Relaxed structures: I4/mmm In(101) on R-3c Zr3O(0001)

3 cells of In(101) on 1 of Zr3O(0001), with [1-3-1] along [1-210]; the film is strained by −1.5% and −2.1% in the plane and +3.1% along its normal. The learned potential PET-MAD placed the film on the substrate, for up to three pairs of terminations. DFT then relaxed up to 6 Å on each side of the interface, with the rest of the substrate held and the rest of the film rigid, and the same atoms of each slab alone.

The strained slab of I4/mmm In(101) alone (In15), relaxed in r2SCAN+rVV10:
15
Lattice="5.6436 0 0 -2.8218 4.8875 0 0 0 24" pbc="T T F"
In 0.199 0.001 6.355
In 3.021 1.63 6.355
In 0.199 3.259 6.355
In 3.969 0.031 9.171
In 1.147 1.66 9.171
In -1.675 3.29 9.171
In 2.061 0.022 11.982
In -0.761 1.651 11.982
In 2.061 3.28 11.982
In 0.163 0.045 14.714
In 2.985 1.675 14.714
In 0.163 3.304 14.714
In 3.925 0.06 17.473
In 1.104 1.689 17.473
In -1.718 3.318 17.473

The interface (In15O5Zr15), relaxed in r2SCAN+rVV10:
35
Lattice="5.6436 0 0 -2.8218 4.8875 0 0 0 38.4" pbc="T T F"
Zr 0.948 1.639 7.021
Zr -1.857 3.268 7.016
Zr 0.932 4.859 7.014
O 0.003 3.255 8.312
Zr -0.89 1.628 9.544
Zr 1.849 3.297 9.557
Zr -0.962 4.829 9.556
O 5.641 0.003 10.834
Zr 3.785 0.039 12.133
Zr 0.963 1.591 12.133
Zr 3.718 3.258 12.133
O 2.821 1.629 13.436
Zr 1.924 0 14.733
Zr 4.677 1.67 14.735
Zr 1.86 3.221 14.736
O 0 3.259 15.996
Zr 0.891 1.609 17.274
Zr -1.874 3.307 17.277
Zr 0.978 4.857 17.276
O 0.003 0.002 18.244
In 2.822 1.634 19.878
In 0.005 3.255 19.909
In 0.023 0.005 20.525
In 2.844 1.648 22.945
In 0.021 3.279 22.978
In 0.017 0.021 23.476
In 0.906 1.568 25.965
In 3.728 3.197 25.965
In 0.906 4.826 25.965
In 4.652 1.592 28.697
In 1.831 3.221 28.697
In -0.991 4.85 28.697
In 2.771 1.606 31.456
In -0.051 3.235 31.456
In 2.771 4.864 31.456
